Relaxed structures: Ia-3 Y2O3(110) on Ia-3 Lu2O3(110)

1 cell of Y2O3(110) on 1 of Lu2O3(110), with [1-1-1] along [1-1-1]; the film is strained by −3.3% and −3.3% in the plane and +3.1% along its normal. The learned potential PET-MAD placed the film on the substrate, for up to three pairs of terminations. DFT then relaxed up to 6 Å on each side of the interface, with the rest of the substrate held and the rest of the film rigid, and the same atoms of each slab alone.

The strained slab of Ia-3 Y2O3(110) alone (60 O and 40 Y atoms), relaxed in r2SCAN+rVV10:
100
Lattice="8.8676 0 0 -2.9559 8.3605 0 0 0 32" pbc="T T F"
O 6.3 2.975 7.127
O -0.468 5.211 7.182
O 3.948 5.545 7.182
Y -1.19 7.246 7.163
O 0.721 0.765 7.328
Y 7.531 1.301 7.424
Y 1.716 5.557 7.375
O 0.828 7.675 7.487
Y 4.242 3.377 7.615
O 2.048 3.466 7.555
Y 7.26 4.336 8.817
O 6.696 0.026 8.887
O -2.167 6.596 8.976
Y 1.502 2.078 9.102
O 3.691 1.827 9.152
O -0.725 2.363 9.221
Y 4.442 6.297 9.195
O 5.108 4.204 9.499
O 2.207 6.014 9.47
Y 1.606 8.237 9.5
Y 7.574 0.938 10.886
O 0.958 0.824 11.008
O 2.101 3.356 10.957
O -0.87 4.862 10.953
Y 4.247 2.908 11.129
Y -1.69 7.011 11.143
O 5.428 1.047 11.3
O 4.887 7.119 11.283
O 0.449 7.453 11.255
Y 1.293 5.332 11.397
O 5.18 4.127 12.733
O 7.862 1.981 12.819
Y 1.286 2.168 12.785
O 2.48 6.391 12.99
Y 4.432 0.002 13.056
O 3.427 1.973 13.122
Y 7.388 4.181 13.055
Y 4.621 6.193 13.325
O -1.953 6.382 13.291
O 0.726 4.236 13.377
Y 4.597 3.017 14.711
O 1.021 1.264 14.841
O 0.49 7.333 14.828
O 5.453 0.911 14.87
Y 7.602 1.349 14.984
Y 1.644 5.467 14.985
O 6.76 3.479 15.128
O 3.789 4.998 15.142
O 4.949 7.537 15.099
Y -1.649 7.431 15.257
Y 4.297 0.155 16.643
O 0.791 4.19 16.592
O 3.71 2.379 16.677
O 6.623 5.982 16.847
Y 1.477 2.09 16.914
Y 4.429 6.272 16.915
O 2.236 6.561 16.982
O 8.109 1.804 17.148
Y -1.343 4.028 17.183
O -0.795 8.353 17.235
Y 1.643 5.11 18.571
O 5.06 0.704 18.7
O 3.913 5.006 18.729
O 5.073 7.545 18.686
Y 4.217 2.834 18.843
Y -1.65 7.076 18.842
O 1.929 2.918 18.986
O 6.368 3.272 18.958
O -0.494 5.21 19
Y 7.222 1.168 19.116
O -0.732 8.321 20.433
O 1.948 6.152 20.538
Y 4.233 6.345 20.51
O -0.476 2.211 20.712
Y 4.44 0.005 20.757
Y 7.372 4.171 20.765
O 6.375 6.15 20.825
Y 1.677 2.012 21.011
O 3.968 2.21 21.028
O 6.646 0.064 21.107
Y -1.335 7.165 22.427
O -0.465 5.083 22.541
O 6.388 3.163 22.574
O 3.964 5.417 22.563
Y 1.678 5.491 22.717
O 0.827 0.816 22.836
Y 7.538 1.303 22.774
O 0.854 7.653 22.809
O 2.004 3.307 22.851
Y 4.266 3.193 23.135
O 6.639 0.001 24.264
Y 7.182 4.353 24.313
O -2.233 6.559 24.321
Y 1.438 2.027 24.469
Y 4.444 6.238 24.535
O 3.56 1.659 24.68
O -0.573 2.567 24.7
Y 1.668 8.135 24.734
O 2.159 6.021 24.822
O 5.119 4.226 24.878

The interface (40 Lu, 120 O and 40 Y atoms), relaxed in r2SCAN+rVV10:
200
Lattice="8.8676 0 0 -2.9559 8.3605 0 0 0 50.4" pbc="T T F"
O 3.718 2.289 7.241
O 0.826 4.126 7.157
Lu 4.181 0.213 7.388
O 6.438 5.718 7.38
O 2.374 6.754 7.398
Lu 1.488 2.146 7.562
Lu 4.46 6.322 7.598
O 8.203 1.874 7.749
Lu -1.201 4.028 7.74
O 2.187 0.006 7.781
Lu 1.667 5.172 8.829
O 3.911 5.049 9.14
O 5.08 7.588 9.111
O 5.077 0.771 9.169
Lu 4.254 2.891 9.244
Lu -1.661 7.018 9.159
O 1.996 2.998 9.439
O 6.369 3.281 9.407
O -0.438 5.22 9.396
Lu 7.225 1.225 9.503
O 1.968 6.208 10.837
O -0.718 8.261 10.759
Lu 4.228 6.411 10.886
O -0.435 2.232 11.032
Lu -1.466 4.191 11.103
Lu 1.472 8.357 11.118
O 6.359 6.129 11.179
Lu 1.685 1.959 11.331
O 3.935 2.155 11.338
O 6.63 0.071 11.443
Lu -1.282 7.177 12.689
O 6.361 3.132 12.765
O 3.927 5.407 12.773
Lu 7.586 1.322 12.929
O -0.449 5.082 12.85
Lu 1.674 5.503 12.929
O 1.985 3.361 13.008
O 0.832 0.77 13.093
O 0.832 7.595 13.085
Lu 4.238 3.274 13.169
O 3.788 8.356 14.419
Lu 7.194 4.319 14.499
O -2.252 6.504 14.504
O 3.659 1.77 14.654
Lu 1.478 2.09 14.739
Lu 4.434 6.27 14.739
O -0.704 2.41 14.824
O 2.252 6.037 14.974
Lu 1.674 8.222 14.979
O 5.079 4.185 15.059
Lu 7.586 0.906 16.309
O 2.123 3.41 16.386
O -0.832 4.946 16.393
O 0.971 0.819 16.47
Lu 4.238 2.858 16.549
Lu -1.674 7.038 16.549
O 0.449 7.459 16.628
O 5.463 1.048 16.713
O 4.941 7.134 16.705
Lu 1.282 5.364 16.79
O 5.208 4.094 18.04
O 7.896 2.046 18.125
Lu 1.282 2.229 18.119
O 2.507 6.411 18.275
Lu 4.434 0 18.36
O 3.405 1.95 18.444
Lu -1.478 4.18 18.36
Lu 4.63 6.132 18.6
O -1.985 6.315 18.595
O 0.703 4.267 18.679
Lu 4.632 2.996 19.928
O 0.968 1.225 20.016
O 0.447 7.315 20.005
O 5.464 0.903 20.084
Lu 7.588 1.327 20.175
Lu 1.674 5.504 20.169
O 4.943 7.542 20.246
O 6.748 3.414 20.325
O 3.788 4.953 20.326
Lu -1.679 7.452 20.418
Lu 4.235 0.139 21.732
O 3.654 2.313 21.735
O 0.831 4.172 21.656
O 6.61 5.951 21.9
Lu 1.474 2.087 21.982
Lu 4.433 6.271 21.976
O 2.25 6.593 22.061
O 8.163 1.854 22.226
Lu -1.286 4.04 22.228
O 2.123 0.002 22.311
Lu 1.669 5.079 23.538
O 5.085 0.767 23.625
O 5.08 7.585 23.623
O 3.914 4.973 23.664
Lu 4.232 2.847 23.782
Lu -1.677 7.042 23.806
O 1.981 2.957 23.935
O 6.354 3.26 23.861
O -0.449 5.242 23.935
Lu 7.194 1.17 24.045
O -0.749 8.273 25.334
O 1.95 6.138 25.423
Y 4.236 6.355 25.411
O -0.491 2.173 25.563
Y 1.462 8.35 25.643
Y 7.391 4.164 25.671
O 6.386 6.142 25.714
Y 1.66 1.99 25.926
O 3.96 2.205 25.87
O 6.621 0.068 25.967
Y -1.313 7.181 27.321
O 6.398 3.14 27.434
O -0.463 5.076 27.483
O 3.977 5.438 27.455
Y 7.547 1.268 27.589
Y 1.686 5.515 27.588
O 0.825 0.799 27.748
O 1.987 3.339 27.698
O 0.847 7.649 27.724
Y 4.256 3.24 27.855
O 3.739 8.351 29.194
Y 7.244 4.32 29.254
O -2.206 6.547 29.287
O 3.665 1.786 29.447
Y 1.468 2.076 29.519
Y 4.425 6.255 29.526
O -0.727 2.365 29.585
O 5.11 4.158 29.84
O 2.187 5.965 29.75
Y 1.606 8.191 29.789
Y 7.549 0.913 31.177
O 0.952 0.81 31.334
O 2.111 3.349 31.291
O -0.857 4.868 31.305
Y 4.256 2.88 31.447
Y -1.7 6.998 31.448
O 5.412 1.013 31.605
O 4.88 7.081 31.592
O 0.45 7.436 31.563
Y 1.305 5.332 31.722
O 7.856 1.964 33.141
Y 1.281 2.152 33.107
O 5.174 4.111 33.055
O 2.474 6.374 33.312
O 3.421 1.957 33.444
Y 7.382 4.165 33.377
Y 1.471 8.346 33.378
Y 4.616 6.177 33.647
O -1.959 6.366 33.613
O 0.721 4.22 33.699
Y 4.591 3.001 35.033
O 5.447 0.894 35.192
O 1.015 1.248 35.164
O 0.484 7.317 35.15
Y 7.596 1.333 35.306
Y 1.639 5.45 35.307
O 4.943 7.52 35.421
O 6.754 3.462 35.45
O 3.783 4.982 35.464
Y -1.655 7.414 35.579
O 0.785 4.174 36.914
Y 4.291 0.138 36.965
O 3.704 2.362 37
Y 1.471 2.074 37.236
O 6.617 5.965 37.169
Y 4.423 6.256 37.237
O 2.23 6.545 37.304
O 8.104 1.788 37.471
Y -1.349 4.011 37.505
O -0.801 8.336 37.557
Y 1.629 5.074 38.897
O 5.072 0.696 39.006
O 3.912 4.983 39.032
O 5.081 7.541 38.988
Y 4.209 2.817 39.148
Y -1.639 7.055 39.167
O 1.911 2.875 39.339
O 6.362 3.255 39.283
O -0.505 5.179 39.33
Y 7.221 1.166 39.407
O 1.967 6.152 40.827
Y 4.266 6.327 40.795
O -0.709 8.298 40.797
O -0.495 2.178 41.065
O 6.397 6.165 41.144
Y 1.49 8.359 41.101
Y 7.369 4.184 41.191
O 3.981 2.234 41.32
O 6.651 0.028 41.398
Y 1.656 2.01 41.481
O -0.381 5.161 42.739
Y -1.194 7.205 42.686
O 3.998 5.424 42.804
Y 7.568 1.242 42.87
Y 1.703 5.543 42.925
O 6.392 3.015 42.965
O 2.109 3.367 43.121
Y 4.267 3.376 43.138
O 0.952 7.646 43.11
O 0.69 0.649 43.17

The strained slab of Ia-3 Y2O3(110) alone (60 O and 40 Y atoms), relaxed in r2SCAN+rVV10:
100
Lattice="8.8676 0 0 -2.9559 8.3605 0 0 0 32" pbc="T T F"
O -0.676 8.312 7.118
O 1.988 6.132 7.184
O -0.344 2.399 7.304
O 6.275 5.982 7.328
Y 4.15 6.356 7.275
Y 7.333 4.107 7.535
Y 1.442 8.349 7.474
Y 1.704 1.937 7.697
O 3.971 2.158 7.683
O 3.696 8.325 7.758
Y -1.373 7.164 8.865
O -0.518 5.071 9.149
Y 7.577 1.263 9.24
O 6.395 3.131 9.167
O 3.956 5.438 9.194
Y 1.65 5.491 9.289
O 0.846 0.793 9.426
O 0.817 7.619 9.442
O 1.984 3.334 9.462
Y 4.231 3.215 9.582
O 6.702 0.004 10.895
Y 7.237 4.332 10.99
O -2.209 6.553 10.973
O 3.664 1.776 11.175
Y 1.465 2.056 11.24
Y 4.425 6.267 11.247
O -0.723 2.367 11.287
O 2.182 5.965 11.463
Y 1.606 8.183 11.494
O 5.117 4.162 11.565
Y 7.546 0.914 12.887
O 0.949 0.81 13.045
O 2.109 3.349 13.002
O -0.86 4.869 13.016
Y 4.253 2.88 13.158
Y -1.703 6.998 13.159
O 5.409 1.014 13.316
O 4.877 7.082 13.302
O 0.448 7.436 13.274
Y 1.302 5.333 13.432
Y 1.278 2.153 14.818
O 5.171 4.111 14.766
O 7.853 1.965 14.852
O 2.472 6.375 15.023
Y 7.38 4.165 15.088
Y 1.468 8.347 15.088
O 3.419 1.957 15.155
O -1.961 6.366 15.324
O 0.718 4.22 15.409
Y 4.613 6.177 15.358
Y 4.589 3.001 16.744
O 5.444 0.895 16.902
O 1.013 1.248 16.874
O 0.482 7.317 16.861
Y 7.593 1.333 17.017
Y 1.636 5.451 17.018
O 4.941 7.521 17.132
O 6.751 3.463 17.161
O 3.781 4.982 17.175
Y -1.657 7.415 17.29
O 0.783 4.174 18.625
Y 4.288 0.139 18.676
O 3.701 2.363 18.71
Y 1.468 2.074 18.947
O 6.615 5.966 18.88
Y 4.421 6.256 18.947
O 2.227 6.545 19.015
O 8.101 1.788 19.181
Y -1.351 4.012 19.216
O -0.804 8.337 19.268
Y 1.626 5.074 20.608
O 5.069 0.696 20.717
O 3.909 4.984 20.743
O 5.078 7.542 20.699
Y 4.207 2.817 20.859
Y -1.641 7.055 20.878
O 1.908 2.876 21.05
O 6.36 3.256 20.993
O -0.507 5.179 21.041
Y 7.218 1.167 21.118
O 1.965 6.153 22.537
Y 4.264 6.327 22.506
O -0.712 8.298 22.508
Y 4.443 -0.001 22.812
O -0.498 2.179 22.776
Y 7.366 4.185 22.902
O 6.394 6.165 22.854
O 3.978 2.234 23.031
O 6.648 0.028 23.109
Y 1.653 2.011 23.192
O -0.384 5.162 24.45
Y -1.197 7.206 24.397
O 3.996 5.424 24.515
Y 7.565 1.243 24.581
Y 1.701 5.544 24.635
O 6.39 3.016 24.676
O 2.106 3.367 24.831
Y 4.264 3.376 24.849
O 0.949 7.647 24.821
O 0.688 0.65 24.881

The interface (40 Lu, 120 O and 40 Y atoms), relaxed in r2SCAN+rVV10:
200
Lattice="8.8676 0 0 -2.9559 8.3605 0 0 0 50.4" pbc="T T F"
O 0.826 4.126 7.092
O 3.718 2.289 7.176
Lu 4.181 0.213 7.322
O 6.438 5.718 7.314
O 2.374 6.754 7.333
Lu 1.488 2.146 7.496
Lu 4.46 6.322 7.533
O 2.187 0.006 7.716
O 8.203 1.874 7.683
Lu -1.201 4.028 7.674
Lu 1.667 5.172 8.764
O 5.08 7.588 9.046
O 5.077 0.771 9.103
O 3.911 5.049 9.075
Lu -1.661 7.018 9.094
Lu 4.254 2.891 9.179
O 6.369 3.281 9.342
O -0.438 5.22 9.331
Lu 7.225 1.225 9.438
O 1.996 2.998 9.374
O -0.718 8.261 10.694
O 1.968 6.208 10.772
Lu 4.228 6.411 10.821
O -0.435 2.232 10.966
Lu -1.466 4.191 11.038
O 6.359 6.129 11.113
Lu 1.472 8.357 11.053
Lu 1.685 1.959 11.266
O 3.935 2.155 11.273
O 6.63 0.071 11.378
Lu -1.282 7.177 12.624
O 6.361 3.132 12.7
O 3.927 5.407 12.708
O -0.449 5.082 12.785
Lu 7.586 1.322 12.864
O 1.985 3.361 12.943
Lu 1.674 5.503 12.864
O 0.832 0.77 13.028
O 0.832 7.595 13.02
Lu 4.238 3.274 13.104
Lu 7.194 4.319 14.434
O -2.252 6.504 14.439
O 3.788 8.356 14.354
O 3.659 1.77 14.589
Lu 1.478 2.09 14.674
Lu 4.434 6.27 14.674
O -0.704 2.41 14.759
O 2.252 6.037 14.909
Lu 1.674 8.222 14.914
O 5.079 4.185 14.994
Lu 7.586 0.906 16.244
O 2.123 3.41 16.32
O -0.832 4.946 16.328
O 0.971 0.819 16.405
Lu 4.238 2.858 16.484
Lu -1.674 7.038 16.484
O 5.463 1.048 16.648
O 4.941 7.134 16.64
O 0.449 7.459 16.563
Lu 1.282 5.364 16.724
O 5.208 4.094 17.974
O 7.896 2.046 18.059
Lu 1.282 2.229 18.054
O 2.507 6.411 18.209
Lu 4.434 0 18.294
Lu -1.478 4.18 18.294
O 3.405 1.95 18.379
Lu 4.63 6.132 18.534
O -1.985 6.315 18.529
O 0.703 4.267 18.614
O 0.975 1.225 19.945
Lu 4.624 2.992 19.866
O 0.444 7.334 19.959
O 5.454 0.896 20.053
Lu 7.586 1.31 20.1
Lu 1.675 5.518 20.101
O 6.746 3.393 20.222
O 3.773 4.953 20.249
O 4.939 7.542 20.157
Lu -1.685 7.452 20.344
O 0.856 4.159 21.591
Lu 4.204 0.153 21.714
O 3.653 2.32 21.684
O 6.609 5.943 21.809
Lu 1.476 2.074 21.9
Lu 4.417 6.282 21.898
O 2.212 6.62 22.018
Lu -1.279 4.019 22.077
O 8.187 1.799 22.155
O 2.107 0.002 22.255
O 6.333 3.152 23.515
O 3.804 4.984 23.49
Lu 1.607 5.065 23.468
O 5.092 7.564 23.49
Lu 4.243 2.928 23.73
Lu -1.702 7.035 23.72
O 4.906 0.779 23.778
Lu 7.067 1.036 23.934
O 1.97 2.904 23.931
O -0.544 5.175 23.862
O -0.701 8.267 25.336
Y 7.061 4.128 25.418
O 1.844 5.984 25.428
Y 4.165 5.987 25.463
O 8 2.105 25.588
O 6.326 6.209 25.601
Y 1.272 1.817 25.717
O 4.858 3.707 25.749
O 3.718 8.112 25.802
Y 1.516 8.171 25.811
O 2.061 3.078 27.244
O -0.82 4.802 27.333
Y -1.446 7.069 27.277
Y 7.264 0.946 27.536
O 5.065 1.283 27.46
Y 1.417 5.198 27.525
O 0.624 0.69 27.624
O 3.641 5.488 27.738
Y 4.202 3.261 27.813
O 0.685 7.277 27.811
Y 1.204 2.161 29.219
O -2.195 6.549 29.326
O 3.685 8.078 29.309
O 7.805 2.249 29.353
Y 4.492 0.19 29.453
Y -1.35 4.417 29.481
O 3.342 2.053 29.633
O 5.362 3.993 29.588
O 0.945 4.356 29.611
Y 4.504 6.092 29.729
Y 7.481 0.913 31.126
O 0.632 7.315 31.074
O 0.906 1.101 31.16
O 3.332 5.051 31.331
Y 4.336 3.079 31.397
Y -1.576 7.261 31.396
O 5.341 1.108 31.463
O -1.103 5.059 31.632
Y 1.191 5.249 31.667
O 5.085 7.206 31.718
Y 4.171 0.064 33.052
O 7.747 1.817 33.183
O 3.315 2.17 33.211
O 5.322 4.109 33.169
Y 1.166 1.732 33.325
Y 4.168 5.975 33.326
O 0.863 3.905 33.44
O 2.023 6.443 33.483
O -0.948 7.963 33.469
Y -1.407 4.011 33.598
O 5.021 7.252 34.933
O 5.058 0.703 35.019
Y 4.471 2.926 34.984
O -0.811 5.46 35.189
Y 7.291 0.991 35.255
O 3.576 4.881 35.324
Y 1.383 5.17 35.256
O 0.658 1.277 35.49
Y -1.713 7.414 35.524
O 6.607 3.089 35.577
Y 4.169 6.332 36.913
O 3.708 2.377 37.041
O 0.739 3.896 37.027
O 1.898 6.435 37.07
Y 4.551 0.247 37.184
Y -1.406 4.366 37.183
O 6.838 0.164 37.328
O 6.306 6.232 37.341
O -0.556 8.17 37.299
Y 1.545 1.913 37.458
O 6.544 3.121 38.774
Y 1.579 5.097 38.852
O 3.864 5.29 38.88
O 0.376 0.87 39.053
Y 4.328 3.076 39.098
Y -1.56 7.271 39.106
O -0.563 5.292 39.166
O 4.8 0.871 39.369
Y 7.091 1.07 39.353
O 2.122 3.017 39.448
Y 7.147 4.277 40.768
O 1.848 6.024 40.904
O 6.277 6.358 40.882
O -0.577 8.279 40.916
Y 1.229 1.778 41.115
Y 4.134 5.95 41.058
O 7.941 2.265 41.178
O 4.958 3.789 41.151
O 3.808 8.134 41.193
Y 1.546 8.249 41.477
O 2.129 3.08 42.605
O -0.823 4.883 42.662
Y -1.37 7.089 42.655
Y 7.329 1.055 42.811
Y 1.368 5.204 42.877
O 0.473 0.514 43.041
O 5.207 1.423 43.021
Y 4.144 3.307 43.075
O 3.653 5.421 43.163
O 0.693 7.216 43.219
